Relaxed structures: R-3 La4Ti3O12(10-14) on Cmc21 SrBi2Ta2O9(100)

1 cell of La4Ti3O12(10-14) on 2 of SrBi2Ta2O9(100), with [1-210] along [010]; the film is strained by +2.2% and −0.3% in the plane and −0.5% along its normal. The learned potential PET-MAD placed the film on the substrate, for up to three pairs of terminations. DFT then relaxed up to 6 Å on each side of the interface, with the rest of the substrate held and the rest of the film rigid, and the same atoms of each slab alone.

The strained slab of R-3 La4Ti3O12(10-14) alone (20 La, 60 O and 15 Ti atoms), relaxed in r2SCAN+rVV10:
95
Lattice="0 5.5331 0 -11.036 0 0 0 0 33.6" pbc="T T F"
O -4.071 3.691 6.755
O -2.551 0.465 7.024
La -4.596 1.633 7.449
Ti -2.822 4.33 7.898
O -9.765 2.369 8.262
O -0.91 4.054 8.354
La -1.084 1.348 8.616
O -6.229 2.627 8.918
O -3.118 2.604 8.934
Ti -10.187 3.855 9.214
O -6.024 0.021 9.292
O -3.225 5.308 9.415
La -8.22 1.195 9.742
O -8.401 4.243 9.817
O -10.573 0.196 10.06
Ti -6.355 3.956 10.139
O -10.666 2.945 10.691
La -4.55 1.189 10.928
O -1.795 1.479 11.008
O -4.756 3.596 11.107
La -2.208 3.937 11.159
O -7.132 2.428 11.461
Ti -0.179 1.157 11.807
O -6.758 5.236 11.872
O -9.17 0.911 12.349
La -9.245 3.967 12.415
O -0.529 5.106 12.647
O -3.456 5.491 12.714
Ti -7.318 1.187 12.955
O -0.168 2.416 13.212
O -3.073 2.778 13.226
La -5.356 3.959 13.525
O -5.466 1.492 13.559
O -7.844 2.755 14.017
Ti -3.431 1.183 14.123
O -7.54 5.514 14.475
La -1.521 3.95 14.738
O -9.924 4.322 14.816
O -1.799 0.818 14.946
La -10.196 1.192 15.021
O -4.191 5.168 15.284
Ti -8.292 3.957 15.636
O -3.87 2.397 15.746
La -6.364 1.177 16.231
O -6.254 3.65 16.206
O -8.649 2.363 16.535
O -0.514 2.725 16.551
Ti -4.405 3.954 16.803
O -0.16 0.012 17.075
O -8.291 5.183 17.06
La -2.443 1.193 17.374
O -2.552 4.259 17.407
O -4.931 5.521 17.865
Ti -0.517 3.949 17.971
O -4.626 2.748 18.324
La -9.643 1.184 18.586
O -7.01 1.555 18.664
O -9.921 3.584 18.794
La -7.283 3.958 18.87
O -1.278 2.402 19.133
Ti -5.379 1.191 19.485
O -0.956 5.163 19.594
O -3.34 0.883 20.054
La -3.45 3.944 20.079
O -5.735 5.13 20.383
O -8.637 5.491 20.399
Ti -1.491 1.187 20.651
O -5.377 2.416 20.908
O -8.282 2.778 20.923
O -10.681 1.465 21.249
La -10.575 3.943 21.184
O -2.08 2.67 21.727
Ti -8.624 1.219 21.806
O -1.685 5.487 22.151
La -6.583 3.985 22.456
O -4.06 4.317 22.493
O -7.008 0.916 22.603
La -4.234 1.216 22.656
O -9.12 4.911 22.907
O -9.305 2.134 23.532
Ti -2.452 3.964 23.467
O -0.404 3.666 23.769
La -0.605 1.19 23.885
O -5.544 2.57 24.225
O -2.768 2.36 24.305
Ti -9.649 4.029 24.381
O -5.755 5.263 24.683
O -2.588 5.281 24.696
La -7.76 1.026 25.001
O -7.928 3.758 25.259
O -10.061 5.527 25.331
Ti -6.003 3.532 25.728
La -4.268 0.703 26.121
O -6.29 1.872 26.606
O -4.739 4.18 26.849

The interface (16 Bi, 20 La, 132 O, 8 Sr, 16 Ta and 15 Ti atoms), relaxed in r2SCAN+rVV10:
207
Lattice="0 5.5331 0 -11.036 0 0 0 0 60.48" pbc="T T F"
O -9.643 0.342 7.416
O -4.125 0.342 7.416
O -6.881 5.213 7.416
O -1.363 5.213 7.416
Bi -5.739 0.95 8.525
Bi -0.221 0.95 8.525
Bi -8.499 4.596 8.513
Bi -2.981 4.596 8.513
O -8.164 0.779 9.826
O -2.646 0.779 9.826
O -10.921 4.758 9.826
O -5.403 4.758 9.826
Ta -8.202 1.353 11.627
Ta -2.684 1.353 11.627
O -6.742 2.709 11.566
O -1.224 2.709 11.566
O -9.503 2.82 11.572
O -3.985 2.82 11.572
Ta -10.962 4.178 11.626
Ta -5.444 4.178 11.626
O -9.591 0.042 12.086
O -4.073 0.042 12.086
O -6.831 5.49 12.087
O -1.313 5.49 12.087
Sr -11.002 1.392 13.703
Sr -5.484 1.392 13.703
O -8.145 1.611 13.703
O -2.627 1.611 13.703
O -10.904 3.922 13.703
O -5.386 3.922 13.703
Sr -8.243 4.141 13.703
Sr -2.725 4.141 13.703
O -9.626 0.084 15.416
O -4.108 0.084 15.416
O -6.867 5.449 15.416
O -1.349 5.449 15.416
Ta -8.203 1.373 15.805
Ta -2.686 1.373 15.805
O -6.672 2.648 15.804
O -1.154 2.648 15.804
O -9.431 2.885 15.804
O -3.913 2.885 15.804
Ta -10.963 4.16 15.805
Ta -5.444 4.16 15.805
O -8.125 1.032 17.653
O -2.607 1.032 17.653
O -10.884 4.501 17.653
O -5.366 4.501 17.653
Bi -5.731 1.216 18.648
Bi -0.213 1.216 18.648
Bi -8.49 4.317 18.648
Bi -2.972 4.317 18.648
O -9.74 0.055 19.925
O -4.222 0.055 19.925
O -6.981 2.712 19.86
O -1.463 2.712 19.86
O -9.74 2.821 19.86
O -4.222 2.821 19.86
O -6.981 5.478 19.925
O -1.463 5.478 19.925
Bi -8.49 1.55 21.136
Bi -2.972 1.55 21.136
Bi -5.731 3.983 21.136
Bi -0.213 3.983 21.136
O -10.884 1.734 22.131
O -5.366 1.734 22.131
O -8.125 3.799 22.131
O -2.607 3.799 22.131
O -9.431 0.118 23.98
O -3.913 0.118 23.98
Ta -10.963 1.393 23.979
Ta -5.444 1.393 23.979
Ta -8.203 4.14 23.979
Ta -2.686 4.14 23.979
O -6.672 5.415 23.98
O -1.154 5.415 23.98
O -6.867 2.682 24.368
O -1.349 2.682 24.368
O -9.626 2.851 24.368
O -4.108 2.851 24.368
O -10.904 1.156 26.081
O -5.386 1.156 26.081
Sr -8.243 1.375 26.081
Sr -2.725 1.375 26.081
Sr -11.002 4.158 26.081
Sr -5.484 4.158 26.081
O -8.145 4.378 26.081
O -2.627 4.378 26.081
O -1.319 2.728 27.741
O -9.589 2.82 27.731
O -6.843 2.724 27.81
O -4.073 2.804 27.752
O -9.486 0.093 28.134
Ta -8.229 4.168 28.128
O -3.98 0.036 28.186
Ta -10.969 1.424 28.207
Ta -5.444 1.396 28.171
Ta -2.668 4.133 28.171
O -6.742 5.471 28.175
O -1.243 5.495 28.216
O -5.314 1.744 30.013
O -10.819 1.835 30.005
O -2.644 3.606 30.015
O -8.293 3.792 30.004
Bi -2.915 1.671 30.926
Bi -8.651 1.942 30.934
Bi -5.516 3.744 31.184
O -7.021 2.718 32.178
O -4.01 2.813 32.356
O -1.554 1.747 32.512
O -9.591 2.912 32.496
Bi -0.542 3.664 32.576
O -5.606 4.893 33.11
La -8.009 4.449 33.583
O -2.354 4.535 34.219
O -10.443 5.244 34.175
Ti -4.256 4.308 34.251
O -0.316 2.763 34.56
La -2.482 1.563 34.824
O -4.479 2.882 35.303
O -7.85 3.011 35.284
Ti -0.437 4.39 35.547
O -4.409 0.033 35.565
O -7.658 0.169 35.67
La -9.716 1.512 35.99
O -1.037 0.513 36.385
O -9.919 4.283 36.538
Ti -7.843 4.181 36.786
La -5.894 1.48 36.909
O -1.28 3.298 36.953
O -3.306 1.699 37.382
O -6.122 3.911 37.387
La -3.601 4.242 37.586
O -8.327 2.492 37.771
Ti -1.666 1.512 38.113
O -8.269 5.329 38.327
O -10.583 1.288 38.587
La -10.799 4.235 38.799
O -4.928 0.255 39.048
O -1.933 5.434 39.011
Ti -8.762 1.46 39.32
O -1.612 2.689 39.576
O -4.517 3.051 39.591
O -6.91 1.765 39.923
La -6.8 4.232 39.89
O -9.288 3.028 40.382
Ti -4.875 1.456 40.488
O -8.983 0.254 40.84
La -2.965 4.223 41.103
O -0.332 4.595 41.181
O -3.243 1.091 41.311
La -0.604 1.464 41.386
O -5.635 5.441 41.649
Ti -9.736 4.23 42.001
O -5.314 2.669 42.11
La -7.808 1.45 42.596
O -7.698 3.922 42.571
O -10.093 2.636 42.9
O -1.958 2.998 42.915
Ti -5.848 4.227 43.168
O -1.604 0.284 43.439
O -9.735 5.456 43.425
La -3.886 1.466 43.739
O -3.996 4.532 43.772
O -6.375 0.261 44.23
Ti -1.961 4.222 44.336
O -6.07 3.021 44.688
La -0.051 1.457 44.951
O -8.454 1.828 45.029
O -0.329 3.857 45.159
La -8.726 4.231 45.235
O -2.721 2.675 45.498
Ti -6.823 1.463 45.849
O -2.4 5.436 45.959
O -4.784 1.156 46.419
La -4.894 4.217 46.444
O -7.179 5.403 46.748
O -10.081 0.231 46.764
Ti -2.935 1.46 47.016
O -6.821 2.689 47.273
O -9.726 3.051 47.288
La -0.829 4.215 47.621
O -1.107 1.636 47.725
O -3.39 3.159 48.024
Ti -10.047 1.417 48.213
O -3.414 0.491 48.593
La -8.133 4.223 48.728
O -8.386 1.257 48.929
O -5.538 4.557 48.92
La -5.785 1.45 49.297
O -10.385 5.289 49.419
Ti -3.791 4.311 49.537
O -1.762 4.332 49.836
O -10.698 2.508 49.891
La -1.88 1.395 50.295
O -7.205 2.835 50.623
O -4.041 2.756 50.667
O -7.24 0.047 51.036
Ti -0.27 4.126 51.109
O -3.859 5.383 51.163
La -9.289 1.287 51.281
O -0.413 0.255 51.822
Ti -7.384 4.041 51.934
O -9.302 3.873 51.98
O -1.395 3.095 52.105
La -3.813 3.805 52.639
O -6.011 3.788 53.104

The strained slab of R-3 La4Ti3O12(10-14) alone (20 La, 60 O and 15 Ti atoms), relaxed in r2SCAN+rVV10:
95
Lattice="0 5.5331 0 -11.036 0 0 0 0 33.6" pbc="T T F"
O -5.63 4.681 6.83
La -7.864 4.688 7.321
O -2.375 4.647 7.942
O -10.27 5.367 7.85
Ti -4.273 4.447 8.022
O -0.252 2.681 8.139
La -2.389 1.642 8.695
O -7.83 3.08 8.792
Ti -0.372 4.347 8.846
O -4.404 2.914 8.936
O -4.477 0.111 9.337
O -7.636 0.2 9.31
La -9.798 1.538 9.676
O -0.991 0.414 10.078
O -9.917 4.15 10.111
Ti -7.879 4.16 10.406
O -1.298 3.176 10.538
La -5.897 1.487 10.708
O -6.141 3.908 11.021
O -3.297 1.665 11.052
La -3.54 4.243 11.232
O -8.278 2.463 11.382
Ti -1.631 1.51 11.763
O -8.282 5.319 11.936
O -10.57 1.303 12.238
La -10.823 4.24 12.342
O -4.923 0.247 12.692
O -1.923 5.417 12.671
Ti -8.752 1.462 12.951
O -1.602 2.692 13.207
O -4.507 3.053 13.222
La -6.79 4.234 13.521
O -6.9 1.767 13.554
O -9.278 3.03 14.013
Ti -4.865 1.458 14.119
O -8.973 0.256 14.471
La -2.954 4.225 14.734
O -0.322 4.597 14.812
O -3.233 1.093 14.941
La -0.594 1.467 15.017
O -5.625 5.443 15.28
Ti -9.726 4.232 15.632
O -5.304 2.672 15.741
La -7.798 1.452 16.226
O -7.688 3.925 16.201
O -10.083 2.639 16.53
O -1.948 3 16.546
Ti -5.838 4.229 16.799
O -1.594 0.287 17.07
O -9.725 5.458 17.055
La -3.876 1.468 17.369
O -3.986 4.534 17.402
O -6.365 0.263 17.861
Ti -1.951 4.224 17.967
O -6.06 3.023 18.319
La -0.041 1.459 18.582
O -8.444 1.83 18.66
O -0.319 3.859 18.79
La -8.716 4.233 18.865
O -2.711 2.677 19.128
Ti -6.813 1.466 19.48
O -2.39 5.438 19.59
O -4.774 1.158 20.05
La -4.884 4.219 20.075
O -10.071 0.233 20.395
O -7.169 5.405 20.379
Ti -2.925 1.462 20.647
O -6.811 2.692 20.904
O -9.716 3.053 20.919
La -0.819 4.217 21.252
O -1.097 1.639 21.356
O -3.38 3.161 21.654
Ti -10.037 1.419 21.843
O -3.404 0.493 22.224
La -8.123 4.226 22.358
O -8.376 1.259 22.56
O -5.528 4.559 22.551
La -5.775 1.452 22.928
O -10.375 5.292 23.049
Ti -3.781 4.314 23.167
O -10.688 2.511 23.522
O -1.752 4.335 23.466
La -1.87 1.398 23.926
O -7.195 2.838 24.254
O -4.031 2.758 24.298
O -7.23 0.049 24.667
Ti -0.26 4.128 24.739
O -3.849 5.385 24.794
La -9.279 1.289 24.912
O -0.403 0.258 25.453
O -9.292 3.875 25.61
Ti -7.374 4.043 25.565
O -1.385 3.097 25.736
La -3.803 3.807 26.27
O -6.001 3.79 26.735
